Relaxed crystal structures

MgMnP2O7 (C2), relaxed in r2SCAN:
{"group": "C2", "cell": {"a": 6.545, "b": 8.385, "c": 4.521, "beta": 103.04}, "sites": [["Mg", "2a", 0, 0, 0], ["Mn", "2a", 0, 0.3805, 0], ["P", "4c", 0.2156, 0.6794, 0.4087], ["O", "2b", 0, 0.6393, 0.5], ["O", "4c", 0.1253, 0.1862, 0.2887], ["O", "4c", 0.2013, 0.8345, 0.2343], ["O", "4c", 0.2441, 0.5354, 0.2141]]}

MgMo2O7 (R-3m), relaxed in r2SCAN:
{"group": "R-3m", "cell": {"a": 5.741, "c": 21.927}, "sites": [["Mg", "3a", 0, 0, 0], ["Mo", "6c", 0, 0, 0.4143], ["O", "3b", 0, 0, 0.5], ["O", "18h", 0.1694, 0.8306, 0.0545]]}

MgWMoO7 (R3m), relaxed in r2SCAN:
{"group": "R3m", "cell": {"a": 5.752, "c": 21.96}, "sites": [["Mg", "3a", 0, 0, 0], ["Mo", "3a", 0, 0, 0.4149], ["W", "3a", 0, 0, 0.5863], ["O", "3a", 0, 0, 0.5011], ["O", "9b", 0.1696, 0.8304, 0.0554], ["O", "9b", 0.8314, 0.1686, 0.9467]]}

MgVReO7 (R3), relaxed in r2SCAN:
{"group": "R3", "cell": {"a": 5.453, "c": 21.351}, "sites": [["Mg", "3a", 0, 0, 0], ["Re", "3a", 0, 0, 0.4272], ["V", "3a", 0, 0, 0.6004], ["O", "3a", 0, 0, 0.5095], ["O", "9b", 0.0208, 0.4086, 0.291], ["O", "9b", 0.9964, 0.582, 0.7346]]}
